Relaxed structures: R-3m PdCoO2(01-12) on P4/mmm Sr2Nb5O9(001)

2 cells of PdCoO2(01-12) on 2 of Sr2Nb5O9(001), with [01-1-1] along [110]; the film is strained by +3.9% and −4.5% in the plane and +1.0% along its normal. The learned potential PET-MAD placed the film on the substrate, for up to three pairs of terminations. DFT then relaxed up to 6 Å on each side of the interface, with the rest of the substrate held and the rest of the film rigid, and the same atoms of each slab alone.

The strained slab of R-3m PdCoO2(01-12) alone (10 Co, 20 O and 10 Pd atoms), relaxed in r2SCAN+rVV10:
40
Lattice="4.14 4.14 0 -4.14 4.14 0 0 0 24" pbc="T T F"
O -0.917 1.15 6.687
O -2.987 3.22 6.687
Pd 0.383 2.451 7.324
Pd -1.687 4.521 7.324
Co 1.495 5.633 7.274
Co -0.575 7.703 7.274
O 1.737 3.804 7.813
O -0.333 5.874 7.813
O 1.815 5.952 9.064
O -0.255 8.022 9.064
Pd -1.004 3.133 9.639
Co 2.102 4.17 9.619
Pd -3.074 5.203 9.639
Co 0.032 6.24 9.619
O 0.32 4.457 10.199
O -1.75 6.527 10.199
O 2.486 4.553 11.431
O 0.416 6.623 11.431
Pd -0.33 1.734 12.003
Pd -2.4 3.804 12.003
Co 0.704 4.842 12.001
Co -1.366 6.912 12.001
O 0.993 3.06 12.568
O -1.077 5.13 12.568
O 1.088 5.225 13.8
O -0.982 7.295 13.8
Pd -1.725 2.411 14.354
Co 1.38 3.449 14.381
Pd -3.795 4.481 14.354
Co -0.69 5.519 14.381
O -0.4 3.737 14.936
O -2.47 5.808 14.936
O 1.746 3.813 16.204
O -0.325 5.883 16.204
Co -0.089 4.05 16.724
Pd 3.103 5.173 16.665
Co -2.159 6.12 16.724
Pd 1.033 7.243 16.665
O 0.259 2.327 17.312
O -1.811 4.397 17.312

The interface (10 Co, 10 Nb, 38 O, 10 Pd and 4 Sr atoms), relaxed in r2SCAN+rVV10:
72
Lattice="4.14 4.14 0 -4.14 4.14 0 0 0 36" pbc="T T F"
O 0.001 2.073 6.575
O -2.075 4.143 6.573
O 2.065 4.143 6.573
O 0.001 6.213 6.575
Nb -2.065 2.077 6.694
Nb 2.075 2.077 6.694
Nb 0.001 2.069 8.633
Nb -2.067 4.134 8.634
Nb 2.073 4.134 8.634
Nb 0.001 6.209 8.633
O -4.139 4.139 8.757
O 0.001 4.139 8.757
Nb -2.068 2.071 10.673
Nb -2.068 6.21 10.673
O 0 2.07 10.823
O -2.07 4.14 10.823
O 2.07 4.14 10.823
O 0 6.21 10.823
Sr -4.079 4.096 12.639
Sr -0.008 4.071 12.649
O -1.97 2.252 12.745
O -2.178 6.096 12.733
O 2.022 4.126 14.375
O 0.023 6.234 14.469
Nb -1.992 6.118 14.712
Nb 2.117 6.053 14.71
O 0.023 1.862 14.821
O -1.921 4.115 14.868
O 2.259 2.49 16.479
O 1.819 6.027 16.561
Sr 0.174 8.04 16.605
Sr 0.041 3.89 16.786
O 0.147 2.179 18.634
O -1.918 4.23 18.58
Co -1.599 2.496 19.315
Pd 1.51 3.493 19.409
Co -3.623 4.619 19.381
Pd -0.598 5.593 19.354
O 2.852 4.854 19.934
O 0.755 6.941 19.918
O -1.211 2.884 21.113
O -3.268 4.955 21.201
Co -0.916 1.105 21.733
Co -2.988 3.17 21.728
Pd 0.11 4.204 21.718
Pd -1.954 6.267 21.787
O 1.439 5.527 22.304
O -0.626 7.602 22.318
O -0.533 1.489 23.541
O -2.598 3.553 23.537
Pd 0.792 2.806 24.113
Pd -1.278 4.876 24.113
Co 1.826 5.914 24.111
Co -0.244 7.984 24.111
O 2.115 4.132 24.678
O 0.045 6.202 24.678
O -1.93 2.157 25.91
O -4 4.227 25.91
Pd -0.603 3.482 26.463
Co 2.502 4.521 26.491
Pd -2.673 5.553 26.463
Co 0.432 6.59 26.491
O 0.721 4.809 27.046
O -1.348 6.879 27.046
O 2.867 4.885 28.314
O 0.797 6.955 28.314
Pd 0.085 2.104 28.775
Pd -1.985 4.174 28.775
Co 1.033 5.121 28.834
Co -1.037 7.191 28.834
O 1.38 3.399 29.422
O -0.69 5.469 29.422
